Relaxed point defects in Co3Ga5Ni4 (P-3m1)

Each is one defect in a periodic cell, named by the atoms that it adds and removes. Nearby atoms may have rearranged, and its site needn't be the most stable one. Unless it was free, the lattice is the bulk crystal's, which may come from another functional.

One Co vacancy (Co20Ga35Ni28, net moment 35.4 μB), relaxed in r2SCAN:
83
Lattice="-2.0237 -10.5155 0 10.1185 3.5052 0 -2.0237 3.5052 9.9959" pbc="T T T"
Co 4.031 -7.016 0.006
Co 8.093 -6.981 0
Co 2.024 -3.505 0.009
Co 6.098 -3.517 0.002
Co 4.061 -0.011 0.003
Co 8.097 0.018 0.004
Co 1.994 -8.194 0.837
Co -0.028 -4.697 0.838
Co 4.083 -4.684 0.842
Co 6.099 -1.184 0.843
Co 2.017 -1.136 0.839
Co 8.095 2.37 0.84
Ga 2.035 -5.838 1.612
Ga 6.211 -5.759 1.561
Ga 8.097 -2.497 1.558
Ga -0.005 -2.349 1.614
Ga 4.039 -2.329 1.615
Ga 1.887 1.243 1.555
Ga 6.07 1.169 1.624
Ni 0.042 -6.997 2.523
Ni 4.079 -6.994 2.489
Ni 2.02 -3.508 2.507
Ni 6.038 -3.477 2.536
Ni -0.003 -0.043 2.528
Ni 4.024 0.017 2.495
Ni 8.085 -0.033 2.496
Ga -2.018 -8.181 3.287
Ga -0.007 -4.671 3.347
Ga 2.028 -1.172 3.35
Ga 4.064 2.337 3.343
Ga 8.087 2.328 3.346
Ga 4.046 -4.678 3.35
Ga 6.063 -1.157 3.363
Ni -2.027 -5.869 4.071
Ni 2.02 -5.845 4.131
Ni 6.097 -5.825 4.079
Ni -0.011 -2.337 4.144
Ni 4.051 -2.338 4.143
Ni 2.015 1.178 4.077
Ni 6.072 1.17 4.148
Ga -0.007 -7.011 5
Ga 2.024 -3.505 4.998
Ga 6.077 -3.501 5.015
Ga 0.004 0.006 5.001
Ga 4.039 0.006 4.998
Ga 8.085 -0.022 4.998
Ga 6.087 3.513 4.987
Ni 0.002 -4.661 5.862
Ni 4.041 -4.68 5.864
Ni 2.027 -1.174 5.863
Ni 6.059 -1.161 5.916
Ni 0.003 2.334 5.858
Ni 4.051 2.344 5.858
Ni 8.096 2.33 5.858
Ga -2.027 -5.843 6.625
Ga 2.033 1.164 6.634
Ga 8.098 4.685 6.634
Ga 2.022 -5.841 6.651
Ga -0.011 -2.34 6.657
Ga 4.048 -2.337 6.654
Ga 6.07 1.17 6.652
Ni -2.061 -3.535 7.504
Ni 2.021 -3.503 7.495
Ni 6.072 -3.463 7.509
Ni -0.001 0 7.486
Ni 4.071 -0.012 7.507
Ni 2.023 3.502 7.485
Ni 6.082 3.512 7.484
Ga 0.001 -4.671 8.376
Ga 4.052 -4.676 8.378
Ga -2.015 -1.169 8.375
Ga 2.015 -1.161 8.38
Ga -0.001 2.328 8.374
Ga 4.044 2.342 8.377
Ga 6.067 -1.168 8.594
Co -1.995 -5.863 9.14
Co 4.013 -2.352 9.15
Co 6.073 1.205 9.145
Co 0.003 -2.336 9.169
Co -2.023 1.163 9.166
Co 2.022 1.172 9.166
Co 4.047 4.676 9.176
Co -2.052 -3.523 9.993
